Relaxed point defects in ScAl3N4 (Pm-3m)

Each is one defect in a periodic cell, named by the atoms that it adds and removes. Nearby atoms may have rearranged, and its site needn't be the most stable one. Unless it was free, the lattice is the bulk crystal's, which may come from another functional.

F in place of one N atom (Al36FN47Sc12, charge +2), loosely relaxed in r2SCAN:
96
Lattice="4.1883 8.3765 4.1883 4.1883 4.1883 -8.3765 -4.1883 8.3765 -4.1883" pbc="T T T"
N 0.038 12.597 -10.474
N 2.096 8.362 -8.369
Al 2.097 10.439 -8.364
N 0.012 10.47 -8.39
Sc 0.008 12.568 -8.387
N 2.096 12.594 -8.413
N 2.096 16.711 -8.415
Al 2.098 14.653 -8.194
Al -0.001 6.286 -6.284
N 2.062 6.289 -6.28
Al 4 6.28 -6.285
N 4.223 8.338 -6.283
N -0.01 8.389 -6.282
Al 2.069 8.392 -6.281
N -2.088 10.477 -6.319
Al 0.012 10.476 -6.312
N 2.092 10.47 -6.282
Al 4.174 10.495 -6.287
N 0 12.565 -6.285
Al 2.09 12.551 -6.259
N 4.179 12.571 -6.286
N 2.089 14.652 -6.252
Al 4.202 14.654 -6.262
N 4.18 16.737 -6.287
Al 2.093 16.765 -6.259
Al 4.172 18.816 -6.285
Al -2.093 10.466 -4.381
Al 2.095 2.099 -4.193
N 2.098 4.199 -4.202
N -0.009 6.283 -4.181
Al 2.073 6.286 -4.178
N 4.22 6.281 -4.223
Sc -4.181 8.378 -4.184
N -2.094 8.404 -4.156
Sc -0.007 8.38 -4.182
N 2.096 8.38 -4.19
Sc 4.199 8.37 -4.198
N -0.039 10.469 -4.154
Al 2.122 10.469 -4.201
N 4.201 10.469 -4.201
Al 6.285 10.495 -4.172
Sc -0.006 12.557 -4.183
N 2.092 12.555 -4.18
Sc 4.189 12.566 -4.189
N 6.286 12.573 -4.181
N -0.009 14.654 -4.179
Al 2.095 14.658 -4.187
N 4.185 14.658 -4.187
Al 6.259 14.655 -4.204
N 2.094 16.755 -4.19
Sc 4.188 16.751 -4.192
N 0.01 4.173 -2.095
Al 2.097 4.202 -2.123
N -2.093 6.237 -2.095
Al 0.015 6.252 -2.094
N 2.097 6.281 -2.098
Al 4.177 6.281 -2.071
Al -2.095 8.18 -2.097
N -0.031 8.399 -2.096
Al 2.121 8.361 -2.099
N 4.201 8.368 -2.099
F -2.087 10.455 -2.088
Al 0.188 10.465 -2.096
N 2.129 10.462 -2.102
Al 4.192 10.469 -2.095
N 6.288 10.471 -2.101
N -0.034 12.526 -2.095
Al 2.121 12.575 -2.099
N 4.19 12.566 -2.096
Al 6.258 12.553 -2.092
Al 0.019 14.682 -2.095
N 2.092 14.658 -2.091
Al 2.097 16.74 -2.121
N 0.037 2.089 0.033
Sc 0.005 4.177 0.004
N 2.094 4.154 0.033
N 0 6.278 0
Al 2.094 6.305 -0.017
Sc -0.004 8.378 -0.007
N 2.093 8.382 -0.01
Sc 4.189 8.375 -0.001
N -0.031 10.466 -0.038
Al 2.119 10.465 0.011
N 4.193 10.468 -0.005
N 2.094 12.548 -0.01
Sc -0.004 12.554 -0.007
Sc 4.189 12.562 -0.002
Al 2.095 14.627 -0.018
N 0 14.654 -0.001
Al 2.095 4.375 2.095
N 2.094 6.315 2.092
Al 2.096 8.379 2.093
N 4.198 8.384 2.095
N 2.095 10.464 2.092
Al 4.177 10.466 2.07
Al 2.094 12.55 2.091

F in place of one N atom (Al36FN47Sc12), loosely relaxed in r2SCAN:
96
Lattice="4.1883 8.3765 4.1883 4.1883 4.1883 -8.3765 -4.1883 8.3765 -4.1883" pbc="T T T"
Al 0.042 10.474 -10.471
N 0.053 12.569 -10.457
N 2.101 10.515 -10.448
N 2.093 14.798 -10.307
Al 2.098 12.569 -10.212
Al 2.148 6.264 -8.384
N 2.102 8.379 -8.388
Sc 4.17 8.398 -8.37
Al -2.082 10.465 -8.374
N 0.005 10.467 -8.359
N 4.182 10.479 -8.364
Sc -0.017 12.572 -8.351
Sc 4.213 12.572 -8.35
Al 2.091 10.446 -8.331
N 2.097 12.573 -8.301
Al 2.09 14.726 -8.321
N 4.217 14.665 -8.343
N 2.088 16.787 -8.316
Al 2.145 4.176 -6.293
N 2.117 6.267 -6.292
Al 4.218 6.301 -6.257
N 0.023 8.344 -6.308
Al 2.074 8.367 -6.268
N 4.174 8.393 -6.27
N -2.1 10.482 -6.256
Al -0.036 10.455 -6.284
N 2.081 10.452 -6.282
Al 4.198 10.467 -6.271
Al 2.1 12.543 -6.284
N -0.024 12.572 -6.279
N 4.225 12.553 -6.277
N 2.103 14.663 -6.276
Al 4.228 14.658 -6.279
Al 2.103 16.772 -6.276
N 4.219 16.761 -6.284
Al 6.275 8.405 -6.215
N 2.108 12.506 -4.256
N 2.102 4.174 -4.19
N 0.028 6.261 -4.213
Al 2.072 6.301 -4.194
N 4.164 6.294 -4.159
Sc -4.02 8.343 -4.223
Sc -0.167 8.344 -4.221
N 2.017 8.38 -4.19
Sc 4.156 8.391 -4.176
N -0.059 10.476 -4.199
Al 2.06 10.453 -4.21
N 4.203 10.467 -4.188
Al 6.319 10.476 -4.169
Al -2.098 10.721 -4.214
Sc 4.231 12.547 -4.198
Sc 0.017 12.575 -4.196
N 6.369 12.557 -4.183
Al 2.109 14.606 -4.246
N 4.227 14.639 -4.218
N -0.013 14.655 -4.218
N 2.102 16.735 -4.19
Sc 4.207 16.74 -4.201
F -2.098 8.985 -3.587
N 2.107 14.501 -2.266
Al 2.102 12.519 -2.159
Al 2.103 16.564 -2.19
Al 0.028 2.086 -2.101
Al -2.077 4.201 -2.102
N 0.001 4.205 -2.099
Al 2.082 4.233 -2.12
Al -0.032 6.291 -2.106
N 2.067 6.299 -2.102
Al 4.167 6.293 -2.095
N -0.051 8.39 -2.083
Al 2.053 8.388 -2.109
N 4.179 8.389 -2.096
Al -0.038 10.489 -2.077
N 2.078 10.472 -2.108
Al 4.201 10.467 -2.103
N 6.312 10.474 -2.078
N 4.215 12.537 -2.112
N -0.002 12.563 -2.1
Al -0.016 14.628 -2.128
Al 4.226 14.618 -2.139
Al 2.105 14.573 -0.192
N 0.048 2.104 0.003
N 2.089 4.248 -0.001
Al 2.085 6.285 -0.01
N 2.094 8.377 -0.018
Sc 4.183 8.371 -0.015
Al 2.103 10.474 0.001
N 4.194 10.465 -0.004
Sc 0.005 12.565 0.002
N 2.106 12.576 -0.019
Sc 4.204 12.555 -0.015
N 0 14.64 -0.014
N 2.104 6.273 2.096
Al 2.134 8.366 2.109
N 4.177 8.352 2.068
N 2.132 10.469 2.094

F in place of one N atom (Al36FN47Sc12, charge +1, atomic moments summing to 0.5 μB), loosely relaxed in r2SCAN:
96
Lattice="4.1883 8.3765 4.1883 4.1883 4.1883 -8.3765 -4.1883 8.3765 -4.1883" pbc="T T T"
Al 0.043 10.477 -10.474
N 0.051 12.575 -10.462
N 2.096 14.746 -10.369
Al 2.099 12.587 -10.242
Al 2.121 6.278 -8.376
Sc 0.02 8.373 -8.395
N 2.1 8.377 -8.37
Sc 4.177 8.396 -8.371
Al -2.082 10.479 -8.398
N 0.004 10.472 -8.369
N 4.182 10.477 -8.364
Sc -0.013 12.572 -8.355
N 4.204 14.661 -8.352
Sc 4.186 16.743 -8.374
Al 2.093 10.456 -8.334
N 2.097 12.569 -8.317
Al 2.093 14.711 -8.334
N 2.092 16.79 -8.34
Al 2.119 4.19 -6.285
N 2.102 6.281 -6.285
Al 4.213 6.298 -6.264
N -0.033 8.359 -6.292
Al 2.092 8.373 -6.277
N 4.183 8.391 -6.273
N -2.095 10.454 -6.255
Al -0.034 10.468 -6.279
N 2.078 10.459 -6.276
Al 4.194 10.471 -6.271
N -0.023 12.573 -6.279
Al 2.096 12.555 -6.282
N 4.212 12.556 -6.276
N 2.1 14.665 -6.28
Al 4.212 14.655 -6.279
Al 2.103 16.771 -6.283
N 4.221 16.757 -6.285
Al 6.284 8.403 -6.233
N 2.098 4.195 -4.193
N -0.035 6.274 -4.204
Al 2.09 6.293 -4.195
N 4.177 6.294 -4.171
Sc -4.131 8.362 -4.201
Sc -0.058 8.361 -4.204
N 2.04 8.377 -4.197
Sc 4.168 8.388 -4.182
N -0.054 10.471 -4.19
Al 2.079 10.469 -4.204
N 4.193 10.472 -4.189
Al 6.292 10.471 -4.176
Al -2.094 10.689 -4.175
N 2.106 12.531 -4.226
Sc 0.015 12.576 -4.192
Sc 4.217 12.558 -4.193
N 6.345 12.558 -4.187
Al 2.104 14.62 -4.236
N -0.001 14.658 -4.209
N 4.213 14.651 -4.207
N 2.102 16.748 -4.23
F -2.095 8.845 -3.712
Al 2.101 16.667 -2.278
N 2.104 14.568 -2.192
Al 0.033 2.085 -2.095
Al -2.078 4.169 -2.087
N 0.002 4.194 -2.095
Al 2.086 4.23 -2.111
N -2.085 6.317 -2.101
Al -0.028 6.29 -2.097
N 2.071 6.299 -2.105
Al 4.177 6.294 -2.097
N -0.044 8.387 -2.088
Al 2.073 8.384 -2.097
N 4.176 8.389 -2.099
Al -0.021 10.479 -2.082
N 2.084 10.467 -2.107
Al 4.194 10.471 -2.104
N 6.31 10.484 -2.096
Al 2.1 12.524 -2.142
N 4.206 12.549 -2.104
N 0.005 12.561 -2.095
Al 0.014 14.638 -2.115
Al 4.191 14.636 -2.122
Al 2.105 14.479 -0.087
N 0.05 2.099 0.01
N 2.093 4.236 0.001
Al 2.092 6.28 -0.002
Sc 0.023 8.38 0.021
N 2.099 8.373 0.001
Sc 4.179 8.374 -0.02
Al 2.103 10.468 0.003
N 4.206 10.464 -0.005
N 2.104 12.528 -0.008
Sc 4.206 12.546 -0.007
N 0.062 14.656 -0.009
N 2.111 6.282 2.105
Al 2.11 8.367 2.096
N 4.238 8.358 2.086
N 2.128 10.458 2.103
